Relaxed surfaces of ScCoGe (Pnma)

Miller indices refer to the conventional cell with roughly a = 6.4 Å, b = 4.0 Å, c = 6.9 Å. A slab's termination, or an adsorbate's site, needn't be the most stable one. Unless it was free, the lattice is the bulk crystal's, which may come from another functional.

A (101) slab (12 Co, 12 Ge and 12 Sc atoms), relaxed in PBEsol:
36
Lattice="4.0198 0 0 0 9.4273 0 0 0 27.337" pbc="T T F"
Ge 3.015 1.92 7.463
Sc 3.015 8.541 7.628
Sc 1.005 3.953 7.667
Co 1.005 6.833 8.238
Ge 3.015 5.748 8.326
Co 1.005 1.532 8.546
Co 3.015 3.458 9.294
Ge 1.005 8.746 9.51
Co 3.015 7.587 9.987
Sc 3.015 0.975 10.408
Sc 1.005 5.723 10.398
Ge 1.005 2.908 10.457
Sc 3.015 3.678 12.217
Ge 3.015 6.501 12.158
Sc 1.005 8.43 12.291
Co 1.005 1.829 12.634
Ge 3.015 0.709 13.199
Co 1.005 5.915 13.246
Ge 1.005 3.662 14.138
Co 3.015 7.883 14.091
Co 3.015 2.541 14.703
Sc 3.015 5.368 15.046
Sc 1.005 0.692 15.12
Ge 1.005 7.297 15.179
Ge 3.015 1.463 16.88
Sc 1.005 3.396 16.929
Sc 3.015 8.075 16.939
Co 1.005 6.211 17.35
Ge 3.015 5.052 17.827
Co 1.005 0.913 18.043
Co 3.015 2.838 18.791
Ge 1.005 8.05 19.011
Co 3.015 6.965 19.099
Sc 3.015 0.417 19.67
Sc 1.005 5.256 19.709
Ge 1.005 2.451 19.874

A (201) slab (16 Co, 16 Ge and 16 Sc atoms), relaxed in PBEsol with the first 19 atoms held:
48
Lattice="4.0198 0 0 0 15.2279 0 0 0 27.7138" pbc="T T F"
Co 3.015 7.646 11.533
Co 1.005 1.321 12.31
Ge 3.015 0.092 12.451
Sc 3.015 3.221 12.477
Co 3.015 12.892 12.633
Sc 3.015 10.205 12.77
Ge 3.015 5.942 13.271
Ge 1.005 11.992 13.482
Sc 1.005 7.729 13.984
Co 1.005 5.042 14.12
Ge 1.005 2.614 14.302
Sc 1.005 14.712 14.276
Co 3.015 1.385 14.443
Co 1.005 10.288 15.221
Ge 3.015 9.058 15.361
Sc 3.015 12.188 15.387
Co 3.015 6.631 15.544
Sc 3.015 3.944 15.68
Ge 3.015 14.909 16.181
Ge 3.015 2.855 7.45
Sc 1.005 4.88 8.181
Co 1.005 2.541 8.442
Ge 3.015 6.41 9.371
Co 1.005 7.479 9.631
Sc 3.015 9.314 9.605
Co 3.015 3.959 9.741
Sc 3.015 1.333 9.824
Ge 3.015 12.085 10.34
Ge 1.005 3.067 10.648
Sc 1.005 13.904 11.145
Co 1.005 11.312 11.218
Sc 1.005 5.755 11.345
Ge 1.005 8.891 11.435
Ge 1.005 5.811 16.414
Sc 1.005 1.486 16.839
Co 3.015 10.473 17.149
Co 1.005 14.018 17.116
Sc 1.005 8.649 17.231
Ge 1.005 11.541 17.349
Co 1.005 4.01 18.062
Ge 3.015 2.77 18.179
Sc 3.015 5.899 18.336
Co 3.015 0.382 18.437
Sc 3.015 13.024 18.53
Ge 1.005 14.874 19.334
Sc 1.005 2.349 20.019
Co 3.015 4.187 19.952
Ge 1.005 5.17 20.325

A (102) slab (16 Co, 16 Ge and 16 Sc atoms), relaxed in PBEsol with the first 19 atoms held:
48
Lattice="4.0198 0 0 0 14.5768 0 0 0 27.6893" pbc="T T F"
Ge 3.015 12.091 11.532
Sc 3.015 6.281 11.618
Co 3.015 3.491 12.16
Sc 3.015 9.437 12.526
Co 1.005 11.879 12.751
Co 3.015 14.004 12.939
Sc 1.005 1.869 13.165
Co 1.005 7.815 13.531
Sc 1.005 5.025 14.073
Ge 1.005 13.792 14.159
Ge 3.015 6.915 14.38
Ge 1.005 10.044 14.351
Ge 3.015 3.168 14.573
Sc 3.015 11.934 14.658
Co 3.015 9.144 15.2
Sc 3.015 0.513 15.566
Co 1.005 2.955 15.792
Co 3.015 5.081 15.98
Sc 1.005 7.523 16.205
Co 1.005 11.106 7.824
Sc 1.005 8.253 8.117
Ge 3.015 10.151 8.212
Ge 1.005 13.341 8.345
Ge 3.015 6.334 8.552
Sc 3.015 0.621 8.761
Co 3.015 12.451 9.09
Sc 3.015 3.765 9.515
Co 1.005 6.234 9.733
Co 3.015 8.321 9.857
Sc 1.005 10.758 10.118
Co 1.005 2.119 10.418
Sc 1.005 13.965 11.046
Ge 1.005 8.128 11.126
Ge 1.005 4.351 11.28
Ge 3.015 1.275 11.371
Co 1.005 13.428 16.563
Sc 1.005 10.671 17.036
Ge 1.005 4.9 17.26
Ge 3.015 12.483 17.435
Ge 1.005 1.114 17.509
Sc 3.015 2.963 17.568
Ge 3.015 8.857 17.565
Co 3.015 0.129 17.969
Sc 3.015 6.349 18.446
Co 1.005 8.713 18.656
Co 3.015 10.66 19.002
Sc 1.005 13.331 19.119
Ge 1.005 10.637 20.011

A (112) slab (20 Co, 20 Ge and 20 Sc atoms), relaxed in PBEsol:
60
Lattice="7.5738 0 0 -3.3067 9.7005 0 0 0 25.9622" pbc="T T F"
Ge -1.232 5.254 7.556
Ge 3.575 7.818 7.679
Sc 0.951 6.819 7.822
Co -2.615 9.64 7.827
Sc 2.549 2.087 7.886
Co 5.643 3.182 8.235
Co 0.701 4.147 8.294
Sc 5.389 0.317 8.544
Sc 3.738 5.154 8.517
Ge -0.486 9.101 8.509
Ge -0.019 1.985 8.676
Co -1.942 7.195 8.68
Co 2.857 7.301 9.898
Ge 4.182 2.828 9.984
Ge 1.501 5.411 10.116
Sc -1.134 4.445 10.244
Sc -2.769 9.37 10.181
Co 3.465 0.671 10.518
Co 6.198 1.725 10.646
Sc 1.587 2.748 10.949
Ge 4.892 6.697 10.927
Sc -0.061 7.639 10.871
Co 3.505 4.802 11.221
Ge 2.16 9.256 11.166
Co 0.773 4.917 12.294
Ge 2.086 0.448 12.411
Ge -0.638 3.032 12.564
Sc 2.659 6.933 12.615
Sc 4.346 2.049 12.663
Co -1.945 7.959 12.899
Co 0.772 9.049 13.063
Sc 7.049 0.375 13.347
Sc 5.361 5.259 13.299
Ge 2.771 4.275 13.398
Ge 0.048 6.86 13.551
Co 1.361 2.39 13.668
Co 6.203 2.505 14.741
Ge 4.24 7.752 14.796
Ge 4.816 0.611 15.036
Sc 0.546 4.56 15.014
Sc -1.112 9.369 15.091
Co 3.509 5.582 15.316
Co -1.331 6.636 15.444
Sc 3.268 2.862 15.718
Ge 0.632 1.897 15.846
Sc 1.596 7.638 15.782
Ge 5.525 4.479 15.978
Co 6.851 0.006 16.064
Co 4.076 0.112 17.282
Ge 2.153 5.322 17.286
Sc 5.969 2.153 17.446
Sc 4.319 6.99 17.418
Ge -0.687 7.907 17.453
Co 1.433 3.161 17.668
Co 4.064 4.125 17.727
Sc 1.183 0.489 18.14
Sc -0.415 5.221 18.076
Co 1.442 7.368 18.135
Ge 2.826 9.19 18.284
Ge 3.366 2.054 18.406
